Relaxed point defects in SiS2 (P21/c)

Each is one defect in a periodic cell, named by the atoms that it adds and removes. Nearby atoms may have rearranged, and its site needn't be the most stable one. Unless it was free, the lattice is the bulk crystal's, which may come from another functional.

One interstitial H atom (HS32Si16, charge +1), loosely relaxed in r2SCAN+rVV10:
49
Lattice="4.807 -7.8154 5.6702 4.807 7.8154 5.6702 -2.7689 0 11.3541" pbc="T T T"
S 1.06 1.285 2.733
H 0.386 0.261 3.317
Si 4.237 -1.082 5.008
Si 4.199 6.699 5.002
S 0.072 -0.785 5.615
S 3.419 0.797 5.613
S 3.248 -2.837 5.714
S 3.232 4.964 5.725
Si 3.498 -2.833 7.823
Si 3.533 4.929 7.844
S 2.714 -4.742 8.471
S -0.46 1.067 8.452
S 5.695 1.08 8.457
S 2.719 3.062 8.466
S 5.512 -3.038 8.567
S 2.522 -1.105 8.561
S 5.528 4.708 8.558
Si 4.72 2.825 9.183
Si 4.659 -4.826 9.264
Si 2.833 -1.061 10.684
Si 2.84 6.754 10.656
S 5.025 -5.009 11.329
S 2.028 0.819 11.296
S 8.216 0.795 11.295
S 5.006 2.79 11.297
S 1.87 -2.818 11.403
S -1.369 -0.885 11.434
S 4.829 -0.84 11.403
S 1.909 5.006 11.402
Si 4.029 -6.773 12.015
Si 4.026 1.045 12.018
Si 2.161 -2.872 13.517
Si 2.175 4.965 13.524
S 1.366 -4.773 14.106
S 4.326 1.087 14.134
S 1.364 3.078 14.102
S 4.162 -3.099 14.243
S 1.181 -1.129 14.245
S 7.387 -1.099 14.207
S 4.158 4.736 14.271
Si 3.359 -4.988 14.812
Si 3.353 2.836 14.851
S 3.642 -5.042 16.949
S 6.845 0.817 16.969
S 3.615 2.786 16.969
S 3.456 -0.855 17.096
Si 2.65 -6.796 17.553
Si 2.648 1.036 17.693
S 5.98 -1.109 19.913

One interstitial H atom (HS32Si16, charge -1), loosely relaxed in r2SCAN+rVV10:
49
Lattice="4.807 -7.8154 5.6702 4.807 7.8154 5.6702 -2.7689 0 11.3541" pbc="T T T"
S 0.916 1.137 2.721
Si 4.158 -1.092 5.009
S 0.124 -0.746 5.5
S 3.348 0.793 5.596
S 3.18 -2.839 5.73
S 3.193 4.987 5.734
Si 5.341 1.033 6.334
Si 3.471 -2.872 7.847
Si 3.474 4.956 7.832
S -0.463 1.092 8.397
S 2.657 3.068 8.438
S 2.697 -4.762 8.465
S 5.481 -3.069 8.522
S 5.607 1.073 8.46
S 2.501 -1.121 8.568
S 5.464 4.698 8.582
Si 4.715 -4.963 9.136
Si 4.638 2.824 9.181
Si 8.887 -1.039 10.649
Si 2.869 6.736 10.636
Si 2.775 -1.072 10.687
S 4.996 -4.989 11.25
S -1.465 -0.828 11.341
S 1.959 0.803 11.3
S 8.139 0.857 11.336
S 4.925 2.773 11.298
S 1.803 -2.823 11.404
S 4.764 -0.844 11.414
S 1.935 5.004 11.365
Si 4.061 -6.776 11.94
Si 3.949 1.037 12.047
H 3.174 6.609 13.119
Si 2.453 5.362 13.45
Si 2.106 -2.887 13.514
S 1.422 3.316 14.029
S 1.329 -4.792 14.086
S 4.223 1.068 14.149
S 4.106 -3.091 14.219
S 1.102 -1.16 14.246
S 7.345 -1.092 14.187
S 4.304 4.662 14.383
Si 3.333 -5.003 14.793
Si 3.282 2.88 14.836
S 3.595 -5.033 16.906
S 6.863 0.804 16.94
S 3.548 2.759 16.98
S 3.377 -0.864 17.092
Si 2.585 -6.758 17.645
S 5.68 -1.136 19.974

One interstitial H atom (HS32Si16, atomic moments summing to 0.5 μB), loosely relaxed in r2SCAN+rVV10:
49
Lattice="4.807 -7.8154 5.6702 4.807 7.8154 5.6702 -2.7689 0 11.3541" pbc="T T T"
S 1.352 1.35 2.987
H 0.676 0.377 3.638
Si 4.24 -1.082 5.011
S 3.423 0.795 5.627
S 0.079 -0.76 5.701
S 3.184 4.931 5.662
S 3.299 -2.846 5.752
Si 5.005 -6.728 6.347
Si 3.55 4.94 7.763
Si 3.605 -2.892 7.863
S 5.688 1.08 8.424
S 2.72 3.082 8.422
S 2.902 -4.827 8.467
S -0.56 1.06 8.514
S 5.541 4.694 8.498
S 5.598 -3.019 8.65
S 2.556 -1.18 8.561
Si 4.714 2.83 9.142
Si 4.849 -4.876 9.348
Si 8.904 -1.101 10.582
Si 2.893 6.773 10.62
Si 2.83 -1.083 10.682
S 7.935 0.739 10.938
S 2.039 0.813 11.266
S 5 2.792 11.259
S 1.975 4.993 11.313
S 1.826 -2.809 11.406
S 4.826 -0.865 11.397
S 4.957 -4.934 11.467
S -1.605 -0.803 11.546
Si 4.04 1.034 11.982
Si 4.004 -6.739 12.072
Si 2.237 4.94 13.439
Si 2.116 -2.877 13.522
S 1.428 3.051 14.004
S 1.294 -4.764 14.082
S 4.369 1.082 14.095
S 7.481 -1.056 14.162
S 4.209 4.722 14.229
S 4.086 -3.106 14.304
S 1.141 -1.127 14.255
Si 3.392 2.831 14.806
Si 3.257 -4.996 14.901
S 6.855 0.816 16.925
S 3.613 2.796 16.928
S 3.474 -5.075 16.993
S 3.472 -0.839 17.059
Si 2.657 1.042 17.666
S 6.01 -1.17 19.802

One S vacancy (S31Si16, charge +2), loosely relaxed in r2SCAN+rVV10:
47
Lattice="4.807 -7.8154 5.6702 4.807 7.8154 5.6702 -2.7689 0 11.3541" pbc="T T T"
S 3.418 0.794 5.59
S 3.386 -2.889 5.718
S 3.122 4.941 5.775
S -0.154 -0.93 5.923
Si 3.411 -2.79 7.836
Si 3.524 4.971 7.882
S 5.732 1.136 8.443
S 2.457 -4.615 8.549
S 2.475 -0.964 8.455
S 2.743 3.075 8.473
S 5.534 4.772 8.547
S -0.654 1.123 8.698
S 5.182 -2.969 9.053
Si 4.756 2.879 9.172
Si 3.761 -4.124 10.13
Si 3.031 -0.839 10.495
Si 2.709 6.66 10.706
Si -1.853 0.838 10.822
S 8.444 0.787 10.895
S 2.238 -2.773 11.312
S -1.337 -1.12 11.305
S 4.985 -0.65 11.28
S 2.099 0.865 11.306
S 5.045 2.907 11.291
S 1.774 4.862 11.32
S 4.906 -5.272 11.457
Si 4.113 1.154 12.036
Si 3.751 -6.932 12.171
Si 2.083 4.756 13.436
Si 2.367 -2.712 13.535
S 1.52 -4.574 14.091
S 4.382 1.056 14.136
S 1.322 2.886 14.109
S 4.084 4.629 14.136
S 1.272 -1.044 14.198
S 4.354 -2.92 14.283
S 7.413 -1.045 14.251
Si 3.328 2.767 14.841
Si 3.474 -4.718 14.933
Si 1.406 6.529 16.265
Si 1.511 -1.06 16.358
S 3.721 -5.094 17.032
S 3.597 2.827 16.954
S 3.479 -0.816 17.114
S 6.622 0.707 17.067
Si 2.643 1.076 17.691
S 5.872 -1.349 19.841

One S vacancy (S31Si16, charge -2), loosely relaxed in r2SCAN+rVV10:
47
Lattice="4.807 -7.8154 5.6702 4.807 7.8154 5.6702 -2.7689 0 11.3541" pbc="T T T"
Si 0.59 0.927 0.771
S 0.89 0.831 2.813
Si 4.187 -1.032 4.946
Si 4.15 6.712 5
S 3.43 0.901 5.539
S 3.157 4.978 5.748
S 3.227 -2.666 5.757
S -0.051 -0.85 5.797
Si 4.038 -2.566 7.892
Si 3.458 4.946 7.86
S 3.254 -4.559 8.403
S 5.668 1.102 8.383
S -0.66 1.054 8.51
S 2.684 3.045 8.458
S 2.328 -1.146 8.586
S 5.466 4.739 8.555
Si 5.319 -4.794 9.092
Si 4.692 2.831 9.136
Si 2.71 -1.039 10.607
Si 2.785 6.782 10.719
S 4.997 2.773 11.244
S -1.411 -0.924 11.322
S 4.749 -0.845 11.318
S 8.196 0.764 11.329
S 1.975 0.85 11.342
S 5.114 -5.078 11.366
S 1.859 -2.835 11.423
S 1.786 5.021 11.407
Si 4.022 -6.706 12.018
Si 3.997 1.033 11.966
Si 2.101 -2.859 13.532
Si 2.071 4.932 13.519
S 4.381 1.14 14.072
S 1.333 3.025 14.125
S 1.244 -4.714 14.171
S 1.172 -1.07 14.175
S 4.091 4.757 14.181
S 4.07 -3.137 14.319
S 7.282 -1.136 14.268
Si 3.35 2.855 14.797
Si 3.224 -5.009 14.925
S 3.461 -0.753 16.944
S 6.811 0.859 16.949
S 3.635 2.838 16.914
S 3.513 -5.076 17.042
Si 2.642 1.084 17.608
S 5.819 -1.19 19.917

One S vacancy (S31Si16, charge +1, atomic moments summing to 0.5 μB), relaxed in r2SCAN+rVV10:
47
Lattice="4.807 -7.8154 5.6702 4.807 7.8154 5.6702 -2.7689 0 11.3541" pbc="T T T"
Si 4.013 6.614 5.039
S 3.464 0.77 5.496
S 3.364 -2.869 5.669
S 0.009 -0.92 5.747
S 3.074 4.894 5.798
Si -0.782 0.927 6.447
Si 3.407 -2.758 7.781
Si 3.474 4.949 7.896
S 5.698 1.118 8.422
S 2.502 -4.604 8.482
S 2.452 -0.965 8.46
S -0.286 1.049 8.507
S 2.707 3.058 8.519
S 5.504 4.749 8.517
S 5.203 -2.887 8.948
Si 4.732 2.867 9.163
Si 3.844 -4.112 10.035
Si 2.994 -0.877 10.514
Si 2.805 6.712 10.717
S 5.097 -5.25 11.228
S 2.297 -2.855 11.299
S 4.946 -0.646 11.297
S 8.052 0.745 11.264
S 2.051 0.827 11.327
S 4.995 2.909 11.287
S -1.531 -0.918 11.374
S 1.798 4.974 11.405
Si 4.063 1.157 12.035
Si 2.441 -2.907 13.549
Si 2.055 4.904 13.526
S 1.56 -4.77 14.032
S 1.347 -1.194 14.144
S 4.355 1.126 14.137
S 1.313 2.993 14.13
S 4.065 4.746 14.219
S 4.373 -3.154 14.315
S 7.37 -1.072 14.27
Si 3.319 2.85 14.845
Si 3.487 -5.049 14.946
Si 1.564 -1.094 16.293
Si 2.553 -6.78 16.628
S 3.618 2.823 16.958
S 3.659 -5.051 17.1
S 3.515 -0.83 17.09
S 6.827 0.773 17.105
Si 2.664 1.061 17.658
S 5.785 -1.235 19.942

One S vacancy (S63Si32), loosely relaxed in r2SCAN+rVV10:
95
Lattice="-3.4226 -7.8154 -11.3473 -3.4226 7.8154 -11.3473 8.9603 0 -11.361" pbc="T T T"
Si 0.106 -1.117 -29.028
S 2.49 2.475 -28.935
S -0.634 0.808 -28.461
S 2.112 -0.982 -28.332
Si 1.404 0.98 -27.877
S 1.771 1.181 -25.774
S 1.413 -3.107 -25.499
S -1.529 -1.097 -25.495
S 4.664 -1.101 -25.521
Si 0.715 2.854 -24.979
Si -1.255 -1.034 -23.376
Si 4.921 -1.045 -23.402
Si 4.95 6.925 -23.191
S 0.998 2.789 -22.855
S -2.04 0.869 -22.797
S 4.143 0.857 -22.809
S 3.881 -2.76 -22.703
S 0.747 -0.813 -22.675
S -2.254 -2.765 -22.643
S 4.012 5.101 -22.634
S -5.611 -0.554 -22.1
Si -0.037 1.088 -22.095
Si 4.194 -2.848 -20.59
Si -1.929 -2.839 -20.531
Si 4.275 4.963 -20.526
S 3.313 -4.708 -20.015
S 6.197 -3.18 -19.963
S 0.233 1.144 -19.972
S -2.784 3.093 -19.87
S 3.447 3.081 -19.95
S 0.069 -3.076 -19.815
S -2.881 -1.087 -19.788
S 3.289 -1.084 -19.834
S 6.264 4.698 -19.808
S 0.016 4.753 -19.81
S 3.304 6.713 -19.8
Si 5.384 -5.163 -19.678
Si -0.738 -4.961 -19.199
Si 5.435 2.824 -19.213
Si -0.765 2.861 -19.207
Si -2.591 -1.061 -17.674
Si 3.579 -1.07 -17.719
S -0.423 -4.997 -17.082
S -3.408 0.822 -17.084
S 2.758 0.806 -17.108
S -0.457 2.816 -17.092
S 5.711 2.795 -17.095
S -3.564 -2.813 -16.967
S 2.618 -2.827 -17.009
S 5.568 -0.833 -16.985
S 2.511 4.981 -16.97
S -0.601 -0.816 -16.944
Si 4.747 1.043 -16.373
Si -1.421 1.07 -16.355
Si 2.891 -2.853 -14.89
Si 2.838 4.946 -14.855
Si -3.307 -2.853 -14.847
Si -3.273 5.067 -14.75
S 2.125 -4.758 -14.297
S 5.016 1.087 -14.255
S 2.028 3.063 -14.253
S -1.117 -6.685 -14.203
S -4.117 -4.736 -14.242
S 4.906 -3.056 -14.219
S -1.164 1.128 -14.236
S -4.109 3.178 -14.196
S -1.321 -3.075 -14.108
S 1.883 -1.137 -14.138
S -1.273 4.766 -14.076
Si -2.134 -4.955 -13.485
Si 4.025 2.829 -13.537
Si -2.114 2.886 -13.503
Si 2.148 -1.082 -12.014
S -1.912 -4.893 -11.364
S 1.342 0.805 -11.418
S 7.413 0.963 -11.375
S -1.833 2.799 -11.387
S 4.293 2.802 -11.421
S 1.143 -2.805 -11.271
S -2.048 -0.843 -11.298
S 4.145 -0.845 -11.297
Si 3.338 1.044 -10.697
Si -2.831 1.053 -10.698
Si -3.086 -6.429 -10.415
Si 1.431 -2.834 -9.152
S -2.562 1.076 -8.577
S 3.635 1.094 -8.58
S 0.689 3.092 -8.576
S 0.453 -1.089 -8.417
Si 0.793 -1.015 -6.301
S 0.013 0.885 -5.708
S 2.798 -0.808 -5.592
S -0.195 -2.723 -5.514
Si 2.013 1.086 -4.98
S -0.705 -0.953 -2.628

One S vacancy (S63Si32, charge -1, atomic moments summing to 0.5 μB), relaxed in r2SCAN+rVV10:
95
Lattice="-3.4226 -7.8154 -11.3473 -3.4226 7.8154 -11.3473 8.9603 0 -11.361" pbc="T T T"
Si 0.184 -1.034 -29.009
S 2.308 2.772 -28.542
S -0.636 0.813 -28.375
S 2.181 -0.82 -28.327
Si 1.401 1.104 -27.728
S 1.651 1.096 -25.587
S 1.45 -3.091 -25.479
S -1.513 -1.109 -25.478
S 4.683 -1.127 -25.486
Si 0.686 2.838 -24.879
Si -1.242 -1.056 -23.36
Si 4.941 -1.114 -23.36
Si 4.937 6.944 -23.231
S -2.036 0.84 -22.776
S 4.148 0.797 -22.785
S 0.945 2.802 -22.751
S 3.946 -2.841 -22.651
S -2.242 -2.789 -22.636
S 0.749 -0.839 -22.622
S 4.012 5.111 -22.631
S -5.645 -0.51 -22.161
Si -0.045 1.06 -22.042
Si 4.278 -2.99 -20.518
Si -1.927 -2.849 -20.523
Si 4.292 5.01 -20.526
S 3.356 -4.789 -19.928
S 6.259 -3.326 -19.893
S 0.235 1.118 -19.921
S -2.755 3.079 -19.895
S 3.467 3.117 -19.949
S 0.075 -3.08 -19.817
S 3.365 -1.171 -19.823
S -2.891 -1.094 -19.803
S 0.038 4.746 -19.793
S 6.279 4.727 -19.799
S 3.339 6.763 -19.787
Si 5.452 -5.365 -19.514
Si -0.723 -4.969 -19.204
Si 5.451 2.849 -19.215
Si -0.751 2.854 -19.193
Si -2.615 -1.052 -17.687
Si 3.612 -1.102 -17.716
S -0.411 -5.01 -17.094
S -3.429 0.834 -17.094
S 2.792 0.793 -17.132
S -0.464 2.813 -17.076
S 5.736 2.79 -17.097
S -3.593 -2.795 -16.981
S 2.617 -2.825 -16.967
S 5.592 -0.852 -16.95
S -0.623 -0.817 -16.956
S 2.615 5.018 -16.979
Si 4.771 1.035 -16.381
Si -1.441 1.065 -16.357
Si -3.282 -2.856 -14.866
Si 2.911 -2.86 -14.855
Si 2.884 4.962 -14.865
Si -3.273 5.031 -14.766
S -4.06 -4.747 -14.273
S 5.042 1.099 -14.261
S 2.07 3.074 -14.28
S -1.078 -6.696 -14.242
S 2.106 -4.738 -14.238
S -1.274 -3.059 -14.202
S -1.171 1.105 -14.239
S -4.111 3.14 -14.204
S 4.905 -3.081 -14.128
S 1.914 -1.122 -14.129
S -1.276 4.735 -14.07
Si -2.061 -4.939 -13.524
Si 4.058 2.839 -13.541
Si -2.122 2.861 -13.497
Si 2.178 -1.069 -12.012
S 7.375 0.963 -11.505
S -1.832 -4.897 -11.446
S 1.367 0.816 -11.417
S -1.842 2.772 -11.382
S 4.307 2.815 -11.421
S 1.188 -2.805 -11.281
S -2.028 -0.872 -11.258
S 4.174 -0.832 -11.294
Si -2.83 1.02 -10.682
Si 3.363 1.055 -10.698
Si -3.147 -6.353 -10.46
Si 1.461 -2.846 -9.162
S -2.551 1.088 -8.562
S 3.652 1.091 -8.584
S 0.698 3.079 -8.57
S 0.484 -1.111 -8.421
Si 0.811 -1.046 -6.306
S 0.037 0.857 -5.72
S 2.819 -0.833 -5.616
S -0.173 -2.761 -5.537
Si 2.039 1.062 -5.001
S -0.72 -0.996 -2.677

S in place of one Si atom (S33Si15), relaxed in r2SCAN+rVV10:
48
Lattice="4.807 -7.8154 5.6702 4.807 7.8154 5.6702 -2.7689 0 11.3541" pbc="T T T"
S 1.316 1.259 2.98
Si 4.206 -1.061 5.027
S 3.386 0.829 5.609
S 3.24 4.97 5.661
S 3.292 -2.824 5.787
S 0.078 -0.785 5.771
S 4.989 -6.615 6.604
Si 3.551 4.98 7.779
Si 3.641 -2.896 7.902
S 2.98 -4.862 8.443
S 5.631 1.081 8.425
S 2.707 3.114 8.4
S 5.531 4.716 8.538
S 2.55 -1.207 8.602
S -0.604 1.044 8.553
S 5.612 -2.994 8.701
Si 4.688 2.846 9.148
Si 4.945 -4.944 9.328
Si 8.799 -0.999 10.567
Si 2.92 6.791 10.64
Si 2.85 -1.095 10.715
S 7.86 0.821 10.808
S 2.038 0.794 11.296
S 4.96 2.811 11.265
S 1.975 5.013 11.327
S 1.873 -2.838 11.45
S 4.841 -0.857 11.428
S 5.017 -4.957 11.469
S -1.75 -0.619 11.726
Si 4.04 1.04 12.005
Si 4.033 -6.746 12.076
Si 2.259 4.941 13.45
Si 2.084 -2.885 13.575
S 1.433 3.066 14.028
S 1.203 -4.769 14.089
S 4.376 1.095 14.115
S 7.473 -1.032 14.177
S 1.124 -1.124 14.267
S 4.228 4.731 14.252
S 4.024 -3.176 14.437
Si 3.397 2.844 14.823
Si 3.137 -5.068 14.909
S 6.884 0.843 16.923
S 3.609 2.81 16.947
S 3.387 -5.083 17.058
S 3.44 -0.811 17.066
Si 2.618 1.069 17.665
S 6.058 -1.144 19.798

S in place of one Si atom (S33Si15, charge -2), loosely relaxed in r2SCAN+rVV10:
48
Lattice="4.807 -7.8154 5.6702 4.807 7.8154 5.6702 -2.7689 0 11.3541" pbc="T T T"
S 0.571 1.177 2.371
Si 4.199 -1.099 5
Si 4.282 6.545 5.165
S 3.431 0.809 5.603
S 3.136 -2.791 5.719
S 0.166 -0.747 5.722
S 3.085 4.834 5.8
S 4.622 -6.121 6.165
Si 3.394 -2.82 7.838
Si 3.52 4.848 7.856
S 5.716 1.024 8.432
S 2.521 -4.623 8.549
S 5.394 -3.085 8.486
S -0.345 1.24 8.452
S 5.544 4.602 8.512
S 2.458 -1.046 8.553
S 2.717 2.994 8.583
Si 4.568 -4.976 9.074
Si 4.738 2.763 9.194
Si 2.739 -1.063 10.669
Si 2.968 6.755 10.735
S 5.025 -5.004 11.159
S 4.772 -0.883 11.301
S 2.004 0.824 11.345
S 5.061 2.703 11.303
S 1.747 -2.786 11.398
S 7.844 0.429 11.405
S 2.009 5.023 11.448
S -1.425 -1.291 11.53
Si 4.114 -6.704 12.045
Si 4.025 0.985 11.998
Si 2.203 -2.831 13.487
Si 2.204 4.945 13.57
S 4.265 -2.899 13.91
S 4.343 1.01 14.116
S 1.403 3.022 14.113
S 1.153 -1.12 14.249
S 4.22 4.637 14.218
S 1.577 -4.687 14.272
S 7.444 -1.18 14.306
Si 3.387 2.781 14.83
Si 3.674 -4.709 14.945
S 4.165 -4.578 16.878
S 6.917 0.802 17.02
S 3.657 2.725 16.951
S 3.428 -0.914 17.086
Si 2.664 0.995 17.671
S 5.989 -1.211 20.015

S in place of one Si atom (S33Si15, charge -1, atomic moments summing to 0.7 μB), loosely relaxed in r2SCAN+rVV10:
48
Lattice="4.807 -7.8154 5.6702 4.807 7.8154 5.6702 -2.7689 0 11.3541" pbc="T T T"
S 0.586 1.187 2.426
Si 4.208 -1.094 5.018
S 3.434 0.809 5.609
S 3.147 -2.789 5.74
S 0.091 -0.835 5.669
S 3.161 4.938 5.752
S 4.619 -5.956 6.291
Si 3.531 4.876 7.826
Si 3.403 -2.808 7.862
S 5.718 1.045 8.443
S -0.387 1.132 8.41
S 5.409 -3.077 8.522
S 2.726 3.008 8.508
S 5.539 4.641 8.522
S 2.531 -4.615 8.587
S 2.477 -1.036 8.577
Si 4.57 -4.946 9.137
Si 4.734 2.788 9.182
Si 2.778 -1.056 10.692
Si 2.882 6.717 10.688
S 5.054 -5.064 11.2
S 4.804 -0.867 11.344
S 7.987 0.559 11.289
S 5.042 2.74 11.296
S 1.814 -2.802 11.414
S 2.021 0.824 11.353
S 1.927 4.984 11.444
S -1.321 -1.127 11.551
Si 4.082 -6.783 11.991
Si 4.038 1.009 12.01
Si 2.198 -2.846 13.509
Si 2.196 4.938 13.567
S 4.255 -2.996 14.022
S 4.342 1.027 14.126
S 1.383 3.035 14.142
S 1.501 -4.73 14.213
S 4.209 4.644 14.219
S 7.379 -1.184 14.257
S 1.17 -1.134 14.262
Si 3.567 -4.861 14.829
Si 3.378 2.788 14.844
Si 1.645 6.604 16.488
S 4.003 -4.848 16.847
S 6.88 0.785 16.979
S 3.656 2.74 16.963
S 3.436 -0.904 17.098
Si 2.667 1.007 17.682
S 6.055 -1.167 20.002

S in place of one Si atom (S33Si15, charge +1, atomic moments summing to 0.6 μB), loosely relaxed in r2SCAN+rVV10:
48
Lattice="4.807 -7.8154 5.6702 4.807 7.8154 5.6702 -2.7689 0 11.3541" pbc="T T T"
S 1.011 1.233 2.786
Si 4.17 -1.048 5.014
S 3.355 0.828 5.627
S 3.185 -2.793 5.731
S 0.004 -0.828 5.722
S 3.089 5.065 5.744
Si 5.347 1.059 6.361
Si 3.465 -2.822 7.844
Si 3.468 4.979 7.844
S 2.703 -4.748 8.437
S -0.497 1.107 8.489
S 5.643 1.122 8.477
S 2.67 3.101 8.473
S 5.472 4.762 8.541
S 5.465 -3.009 8.592
S 2.482 -1.095 8.592
Si 4.671 -4.879 9.193
Si 4.672 2.883 9.18
Si 2.839 -1.032 10.704
Si 2.808 6.779 10.673
S -1.145 -1.594 10.907
S 5.046 -5.061 11.281
S 1.991 0.837 11.314
S 4.974 2.846 11.303
S 1.969 -2.835 11.427
S 4.828 -0.763 11.424
S 8.691 0.72 11.365
S 1.85 5 11.361
Si 4.003 -6.776 12.027
Si 3.989 1.104 12.029
S -1.793 1.126 12.059
Si 2.131 -2.834 13.549
Si 2.041 4.973 13.471
S 1.326 -4.747 14.098
S 1.288 3.079 14.103
S 1.125 -1.102 14.244
S 7.328 -1.061 14.233
S 4.293 1.147 14.151
S 4.118 -3.06 14.342
S 4.056 4.771 14.267
Si 3.308 -4.968 14.82
Si 3.258 2.841 14.885
Si 1.634 6.524 16.28
S 3.526 -4.799 16.987
S 6.812 0.839 16.994
S 3.528 2.818 16.993
S 3.395 -0.818 17.094
S 5.856 -1.135 19.897

S in place of one Si atom (S65Si31, charge +2), relaxed in r2SCAN+rVV10:
96
Lattice="-3.4226 -7.8154 -11.3473 -3.4226 7.8154 -11.3473 8.9603 0 -11.361" pbc="T T T"
Si 0.118 -1.057 -29.055
S -0.661 0.843 -28.453
S 2.399 2.732 -28.506
S 2.134 -0.844 -28.373
Si 1.333 1.028 -27.738
S 1.624 1.097 -25.627
S 1.442 -3.069 -25.479
S -1.548 -1.119 -25.464
S 4.653 -1.1 -25.506
Si 0.615 2.831 -24.895
Si 5.038 6.449 -23.551
Si -1.215 -1.065 -23.352
Si 4.915 -1.06 -23.387
S 4.096 0.822 -22.779
S 0.897 2.81 -22.776
S 4.697 -7.206 -22.682
S 3.951 -2.822 -22.692
S -2.058 0.805 -22.742
S 3.828 4.988 -22.655
S -2.116 -2.849 -22.62
S 0.771 -0.804 -22.627
Si -0.061 1.069 -22.021
Si 4.235 -2.857 -20.58
Si -1.897 -2.866 -20.494
Si 4.203 4.961 -20.521
S 3.498 -4.804 -20.011
S -5.756 1.189 -19.954
S 0.233 1.13 -19.9
S -2.728 3.108 -19.932
S 3.41 3.081 -19.919
S 6.245 -3.038 -19.842
S -2.872 -1.106 -19.79
S 3.25 -1.14 -19.833
S 6.21 4.749 -19.846
S 0.065 4.772 -19.808
S 3.25 6.728 -19.831
S 0.082 -3.096 -19.743
Si -0.737 -4.988 -19.18
Si 5.457 -4.907 -19.24
Si -0.735 2.887 -19.203
Si 5.412 2.859 -19.204
Si -2.606 -1.058 -17.67
Si 3.551 -1.073 -17.709
S -3.44 0.829 -17.084
S 2.748 0.818 -17.122
S -0.477 2.85 -17.065
S 5.71 2.825 -17.095
S -0.463 -5.047 -17.05
S -3.555 -2.824 -16.956
S 2.587 -2.834 -17.004
S 5.55 -0.825 -16.999
S 2.567 5.017 -16.979
S -0.629 -0.793 -16.901
Si -1.455 1.099 -16.37
Si 4.738 1.061 -16.39
Si -3.583 4.981 -14.961
Si 2.853 -2.87 -14.883
Si 2.873 4.965 -14.86
Si -3.333 -2.848 -14.839
S -4.126 -4.764 -14.269
S 2.045 -4.755 -14.273
S 5.03 1.105 -14.273
S -4.203 3.062 -14.286
S 2.074 3.078 -14.256
S -1.16 -6.742 -14.213
S 4.85 -3.108 -14.167
S 1.888 -1.114 -14.163
S 7.845 -1.123 -14.22
S -1.143 1.227 -14.229
S -1.342 -3.083 -14.047
S -1.528 4.927 -13.936
Si -2.14 -4.991 -13.577
Si 4.069 2.854 -13.529
Si -2.267 2.798 -13.427
S -1.778 6.037 -12.195
Si 2.176 -1.048 -12.047
S -1.897 -4.871 -11.399
S 1.38 0.842 -11.44
S -1.942 2.817 -11.351
S 4.389 2.777 -11.415
S 1.193 -2.794 -11.316
S -2.054 -0.825 -11.288
S 4.163 -0.838 -11.3
S -2.334 -6.769 -10.667
Si -2.891 1.027 -10.652
Si 3.37 1.053 -10.694
Si 1.5 -2.827 -9.208
S -2.576 1.102 -8.552
S 3.655 1.086 -8.57
S 0.695 3.071 -8.558
S 0.502 -1.084 -8.485
Si 0.796 -1.041 -6.384
S -0.156 -2.86 -5.7
S -0.025 0.807 -5.72
S 2.774 -0.861 -5.614
Si 1.977 1.028 -5.007

One interstitial Si atom (S32Si17, charge +2), loosely relaxed in r2SCAN+rVV10:
49
Lattice="4.807 -7.8154 5.6702 4.807 7.8154 5.6702 -2.7689 0 11.3541" pbc="T T T"
S 0.908 1.192 2.743
Si 4.156 -1.118 4.983
Si 4.171 6.752 5.004
S 3.467 0.779 5.647
S 3.237 -2.872 5.735
S 0.099 -0.789 5.694
S 3.259 4.971 5.682
Si 5.336 -6.752 6.309
Si 5.434 1.045 6.414
Si 3.56 4.917 7.811
Si 3.318 -2.791 7.858
S -0.518 1.109 8.437
S 2.748 3.03 8.406
S 2.665 -4.729 8.464
S 5.726 1.041 8.503
S 2.404 -1.036 8.567
S 5.548 4.688 8.552
S 5.328 -2.914 8.733
Si 4.649 -4.978 9.195
Si 4.724 2.822 9.185
Si 2.932 6.788 10.602
Si 2.744 -1.019 10.699
S 8.159 0.833 11.243
S 5.006 -4.975 11.281
S 1.982 0.868 11.329
S 4.994 2.787 11.301
S 1.778 -2.782 11.384
S -1.402 -0.797 11.374
S 4.754 -0.843 11.391
S 2.026 4.992 11.37
Si 4.045 -6.749 11.987
Si 3.996 1.05 12.02
Si 2.109 -2.84 13.484
Si 2.316 4.924 13.504
S 1.303 -4.72 14.102
S 4.35 1.056 14.138
S 1.427 3.07 14.085
S 4.122 -3.058 14.184
S 1.153 -1.085 14.242
S 7.396 -1.132 14.175
S 4.242 4.706 14.327
Si 3.311 -4.939 14.754
Si 3.408 2.797 14.881
S 3.593 -5.017 16.901
S 6.875 0.823 16.892
S 3.48 -0.906 17.023
S 3.674 2.734 17.004
Si 4.26 -2.776 18.387
S 5.996 -1.16 19.837

One interstitial Si atom (S32Si17, charge +4), relaxed in r2SCAN+rVV10:
49
Lattice="4.807 -7.8154 5.6702 4.807 7.8154 5.6702 -2.7689 0 11.3541" pbc="T T T"
Si 0.629 1.013 0.829
S 0.964 1.253 2.905
S 3.4 -2.973 5.629
S 3.342 0.689 5.601
S 3.187 5.134 5.638
S 0.005 -1.006 5.695
Si 5.325 1.014 6.334
Si -0.816 0.86 6.428
Si 3.335 -2.895 7.717
Si 3.542 4.947 7.742
S 2.598 -4.82 8.367
S 5.698 1.128 8.435
S 2.716 3.084 8.351
S -0.41 0.939 8.531
S 5.522 4.769 8.481
S 2.521 -1.123 8.556
S 5.143 -2.938 9.027
Si 4.716 2.888 9.103
Si 4.48 -5.035 9.323
Si 3.548 -1.776 10.309
Si 2.908 6.784 10.487
Si 9.028 -0.924 10.729
S 1.882 1.128 11.247
S 4.928 2.941 11.246
S 2.046 -2.814 11.348
S 4.864 -5.156 11.401
S 4.92 -0.608 11.4
S 8.304 1.003 11.353
S -1.35 -0.82 11.509
S 1.599 5.002 11.537
Si 3.941 1.218 11.948
Si 1.038 2.897 11.921
Si 2.352 -2.876 13.484
Si 2.03 5.165 13.668
S 1.541 -4.776 14.11
S 7.285 -1.139 14.136
S 4.143 1.109 14.073
S 1.102 3.185 14.127
S 4.37 -3.124 14.185
S 1.279 -1.185 14.171
S 4.005 4.775 14.278
Si 3.54 -5.006 14.695
Si 3.299 2.846 14.866
Si 1.502 -1.116 16.3
S 3.706 -4.95 17.001
S 6.789 0.652 17.01
S 3.39 2.862 16.95
S 3.473 -0.807 17.058
S 5.91 -0.897 19.957
